Relaxed surfaces of PdAg6 (R-3m)

Miller indices refer to the conventional cell with roughly a = 4.6 Å, c = 19.8 Å. A slab's termination, or an adsorbate's site, needn't be the most stable one. Unless it was free, the lattice is the bulk crystal's, which may come from another functional.

A (10-17) slab (24 Ag and 4 Pd atoms), relaxed in RPBE:
28
Lattice="4.6947 0 0 -2.3473 11.6255 0 0 0 21.4954" pbc="T T F"
Ag -0.185 3.268 7.243
Ag 2.168 4.977 7.2
Ag -0.18 6.715 7.205
Ag 2.171 8.415 7.216
Ag 2.163 11.6 7.227
Ag 2.154 1.599 7.284
Pd -0.175 10.019 7.389
Ag 0.161 4.956 9.537
Ag 2.497 6.631 9.54
Ag 2.503 0.048 9.648
Pd 0.149 1.658 9.577
Ag 2.495 3.313 9.596
Ag 0.155 8.325 9.569
Ag 2.506 10.023 9.589
Ag -0.156 6.614 11.847
Ag -0.148 3.349 11.9
Pd 2.198 5.004 11.918
Ag 2.189 8.265 11.907
Ag -0.155 9.963 11.926
Ag 4.546 0.031 11.955
Ag 2.186 1.706 11.958
Pd 0.175 8.269 14.106
Ag 0.193 5.064 14.212
Ag 0.179 1.685 14.295
Ag 2.532 3.394 14.252
Ag 2.532 6.688 14.268
Ag 2.524 9.872 14.28
Ag 0.18 11.573 14.291

A (10-17) slab with O added as an adsorbate (48 Ag, 1 O and 8 Pd atoms), relaxed in RPBE with the first 28 atoms held:
57
Lattice="9.3894 0 0 -2.3473 11.6255 0 0 0 21.4954" pbc="T T F"
Ag 2.168 4.977 5.95
Ag 6.863 4.977 5.95
Ag 2.154 1.599 6.034
Ag 6.849 1.599 6.034
Ag -0.185 3.268 5.993
Ag 4.51 3.268 5.993
Ag -0.18 6.715 5.955
Ag 4.515 6.715 5.955
Ag 2.171 8.415 5.966
Ag 6.865 8.415 5.966
Ag 2.163 11.6 5.977
Ag 6.858 11.6 5.977
Pd -0.175 10.019 6.139
Pd 4.52 10.019 6.139
Pd 0.149 1.658 8.327
Pd 4.844 1.658 8.327
Ag 2.495 3.313 8.346
Ag 7.19 3.313 8.346
Ag 0.161 4.956 8.287
Ag 4.856 4.956 8.287
Ag 2.497 6.631 8.29
Ag 7.191 6.631 8.29
Ag 0.155 8.325 8.319
Ag 4.85 8.325 8.319
Ag 2.506 10.023 8.339
Ag 7.201 10.023 8.339
Ag 2.503 0.048 8.398
Ag 7.198 0.048 8.398
Ag 4.506 3.308 10.622
Pd 6.838 4.977 10.628
Ag -0.205 6.567 10.579
Ag 4.557 6.653 10.642
Ag 4.548 0.093 10.74
Ag 2.116 1.68 10.677
Ag -0.148 3.396 10.652
Pd 2.21 5.031 10.683
Ag 2.145 8.237 10.665
Ag 6.898 8.339 10.701
Ag 4.457 9.947 10.654
Ag -0.122 9.993 10.716
Ag 6.859 11.588 10.722
Ag 6.917 1.733 10.755
Ag 4.84 4.966 12.947
Pd 0.149 8.085 12.889
Pd 4.912 8.392 12.87
Ag 0.063 1.701 13.012
Ag 2.501 3.3 12.99
Ag 7.28 3.52 13.032
Ag 0.261 5.107 12.981
Ag 7.154 6.602 12.968
Ag 2.619 6.693 13.023
Ag 4.859 11.446 13.031
Ag 2.563 0.306 13.146
Ag 5.008 1.797 13.07
Ag 2.443 9.851 13.09
Ag 7.329 9.916 13.159
O 0.231 9.841 13.932

A (10-17) slab with O added as an adsorbate (48 Ag, 1 O and 8 Pd atoms), relaxed in RPBE with the first 28 atoms held:
57
Lattice="9.3894 0 0 -2.3473 11.6255 0 0 0 21.4954" pbc="T T F"
Ag 2.168 4.977 5.95
Ag 6.863 4.977 5.95
Ag 2.154 1.599 6.034
Ag 6.849 1.599 6.034
Ag -0.185 3.268 5.993
Ag 4.51 3.268 5.993
Ag -0.18 6.715 5.955
Ag 4.515 6.715 5.955
Ag 2.171 8.415 5.966
Ag 6.865 8.415 5.966
Ag 2.163 11.6 5.977
Ag 6.858 11.6 5.977
Pd -0.175 10.019 6.139
Pd 4.52 10.019 6.139
Pd 0.149 1.658 8.327
Pd 4.844 1.658 8.327
Ag 2.495 3.313 8.346
Ag 7.19 3.313 8.346
Ag 0.161 4.956 8.287
Ag 4.856 4.956 8.287
Ag 2.497 6.631 8.29
Ag 7.191 6.631 8.29
Ag 0.155 8.325 8.319
Ag 4.85 8.325 8.319
Ag 2.506 10.023 8.339
Ag 7.201 10.023 8.339
Ag 2.503 0.048 8.398
Ag 7.198 0.048 8.398
Ag -0.219 3.39 10.646
Pd 2.132 5.055 10.628
Ag -0.279 6.573 10.622
Ag 4.503 6.642 10.559
Ag 6.831 8.313 10.635
Ag 4.47 0.115 10.718
Ag 2.032 1.672 10.705
Ag 6.859 1.727 10.686
Ag 4.41 3.28 10.693
Pd 6.751 4.954 10.709
Ag 2.083 8.205 10.655
Ag 4.393 9.934 10.735
Ag -0.188 9.993 10.668
Ag 6.774 11.588 10.752
Pd -0.635 8.324 12.845
Ag 4.117 5.136 12.916
Pd 3.994 8.137 12.87
Ag 6.403 0.103 13.017
Ag 6.316 3.224 13.01
Ag 1.742 3.626 12.985
Ag -0.767 5.016 12.98
Ag 1.624 6.619 13.022
Ag 6.425 6.741 13.002
Ag 1.795 9.853 12.989
Ag 8.848 1.727 13.082
Ag 6.259 9.76 13.061
Ag 3.871 1.58 13.18
Ag -0.706 11.198 13.208
O 1.612 1.64 13.94

A (10-17) slab (48 Ag and 8 Pd atoms), relaxed in RPBE with the first 28 atoms held:
56
Lattice="9.3894 0 0 -2.3473 11.6255 0 0 0 21.4954" pbc="T T F"
Ag 2.168 4.977 5.95
Ag 6.863 4.977 5.95
Ag 2.154 1.599 6.034
Ag 6.849 1.599 6.034
Ag -0.185 3.268 5.993
Ag 4.51 3.268 5.993
Ag -0.18 6.715 5.955
Ag 4.515 6.715 5.955
Ag 2.171 8.415 5.966
Ag 6.865 8.415 5.966
Ag 2.163 11.6 5.977
Ag 6.858 11.6 5.977
Pd -0.175 10.019 6.139
Pd 4.52 10.019 6.139
Pd 0.149 1.658 8.327
Pd 4.844 1.658 8.327
Ag 2.495 3.313 8.346
Ag 7.19 3.313 8.346
Ag 0.161 4.956 8.287
Ag 4.856 4.956 8.287
Ag 2.497 6.631 8.29
Ag 7.191 6.631 8.29
Ag 0.155 8.325 8.319
Ag 4.85 8.325 8.319
Ag 2.506 10.023 8.339
Ag 7.201 10.023 8.339
Ag 2.503 0.048 8.398
Ag 7.198 0.048 8.398
Ag -0.218 3.351 10.649
Ag -0.216 6.609 10.606
Ag 4.487 6.614 10.598
Ag 4.48 0.037 10.706
Ag 9.166 0.028 10.711
Ag 2.109 1.703 10.712
Ag 6.809 1.711 10.709
Ag 4.47 3.346 10.655
Pd 2.127 5.006 10.662
Pd 6.817 4.996 10.67
Ag 2.132 8.261 10.657
Ag 6.831 8.271 10.654
Ag -0.21 9.968 10.678
Ag 4.476 9.962 10.687
Pd -0.593 8.279 12.855
Pd 4.096 8.255 12.857
Ag 8.796 1.693 13.047
Ag 1.752 3.401 13.003
Ag 6.433 3.386 13.011
Ag -0.614 5.049 12.967
Ag 4.088 5.07 12.962
Ag 1.737 6.68 13.015
Ag 6.446 6.688 13.01
Ag 1.763 9.876 13.027
Ag 6.441 9.866 13.035
Ag 4.104 11.584 13.049
Ag 4.093 1.677 13.053
Ag -0.599 11.56 13.051

A (11-20) slab (24 Ag and 4 Pd atoms), relaxed in RPBE:
28
Lattice="7.2457 0 0 -3.0418 7.5411 0 0 0 21.442" pbc="T T F"
Ag 2.613 1.034 7.106
Ag 1.591 6.507 7.106
Ag 5.303 2.069 7.174
Ag -1.099 5.472 7.174
Ag 0.717 3.175 7.271
Ag 3.487 4.366 7.271
Pd 0 0 7.433
Pd -1.521 3.771 9.399
Ag 4.987 0.469 9.52
Ag 3.074 2.659 9.519
Ag 1.13 4.882 9.519
Ag -0.784 7.072 9.52
Ag 0.353 1.632 9.681
Ag 3.851 5.909 9.681
Ag 5.372 2.139 11.761
Ag -1.168 5.402 11.761
Ag 2.651 1.111 11.923
Ag 0.737 3.301 11.922
Ag 3.467 4.24 11.922
Ag 1.553 6.43 11.923
Pd 0 0 12.043
Pd -1.521 3.771 14.009
Ag 5.008 0.595 14.171
Ag -0.804 6.946 14.171
Ag 0.422 1.702 14.268
Ag 3.112 2.736 14.336
Ag 1.092 4.805 14.336
Ag 3.782 5.839 14.268

A (11-20) slab with O added as an adsorbate (24 Ag, 1 O and 4 Pd atoms), relaxed in RPBE with the first 14 atoms held:
29
Lattice="7.2457 0 0 -3.0418 7.5411 0 0 0 21.442" pbc="T T F"
Ag 2.613 1.034 5.856
Ag 5.303 2.069 5.924
Ag -1.099 5.472 5.924
Ag 1.591 6.507 5.856
Ag 0.717 3.175 6.021
Ag 3.487 4.366 6.021
Pd 0 0 6.183
Pd -1.521 3.771 8.149
Ag 4.987 0.469 8.27
Ag 3.074 2.659 8.269
Ag 1.13 4.882 8.269
Ag -0.784 7.072 8.27
Ag 0.353 1.632 8.431
Ag 3.851 5.909 8.431
Ag -0.957 5.344 10.535
Ag 2.881 1.03 10.645
Ag 5.577 2.117 10.553
Ag 0.979 3.256 10.657
Ag 3.666 4.219 10.693
Ag 1.779 6.388 10.667
Pd -2.815 7.486 10.735
Ag 5.627 0.458 12.916
Pd -0.959 3.58 12.86
Ag 0.995 1.552 12.95
Ag 3.688 2.516 12.998
Ag 4.421 5.745 12.997
Ag -0.168 6.98 12.989
Ag 1.774 4.685 13.086
O -0.212 5.032 14.048

A (11-20) slab with O added as an adsorbate (24 Ag, 1 O and 4 Pd atoms), relaxed in RPBE with the first 14 atoms held:
29
Lattice="7.2457 0 0 -3.0418 7.5411 0 0 0 21.442" pbc="T T F"
Ag 2.613 1.034 5.856
Ag 5.303 2.069 5.924
Ag -1.099 5.472 5.924
Ag 1.591 6.507 5.856
Ag 0.717 3.175 6.021
Ag 3.487 4.366 6.021
Pd 0 0 6.183
Pd -1.521 3.771 8.149
Ag 4.987 0.469 8.27
Ag 3.074 2.659 8.269
Ag 1.13 4.882 8.269
Ag -0.784 7.072 8.27
Ag 0.353 1.632 8.431
Ag 3.851 5.909 8.431
Ag 5.186 2.205 10.532
Ag -1.348 5.438 10.562
Pd 7.059 0.025 10.741
Ag 2.468 1.136 10.656
Ag 0.557 3.357 10.65
Ag 3.249 4.32 10.709
Ag 1.367 6.495 10.654
Ag 5.202 0.559 12.913
Ag 0.57 1.65 12.948
Pd -1.388 3.659 12.864
Ag 3.259 2.612 13.01
Ag 4.002 5.84 13.017
Ag -0.591 7.086 12.999
Ag 1.342 4.789 13.082
O -0.648 5.125 14.043

A (11-20) slab (24 Ag and 4 Pd atoms), relaxed in RPBE with the first 14 atoms held:
28
Lattice="7.2457 0 0 -3.0418 7.5411 0 0 0 21.442" pbc="T T F"
Ag 2.613 1.034 5.856
Ag 5.303 2.069 5.924
Ag -1.099 5.472 5.924
Ag 1.591 6.507 5.856
Ag 0.717 3.175 6.021
Ag 3.487 4.366 6.021
Pd 0 0 6.183
Pd -1.521 3.771 8.149
Ag 4.987 0.469 8.27
Ag 3.074 2.659 8.269
Ag 1.13 4.882 8.269
Ag -0.784 7.072 8.27
Ag 0.353 1.632 8.431
Ag 3.851 5.909 8.431
Ag -0.919 5.343 10.515
Ag 5.609 2.082 10.56
Ag 2.915 1.038 10.661
Ag 1.01 3.235 10.653
Ag 3.722 4.185 10.665
Ag 1.816 6.378 10.679
Pd -2.768 7.49 10.768
Pd -0.995 3.681 12.772
Ag 5.528 0.453 12.947
Ag -0.264 6.822 12.925
Ag 0.944 1.582 12.996
Ag 4.319 5.737 12.994
Ag 3.652 2.596 13.056
Ag 1.642 4.673 13.062
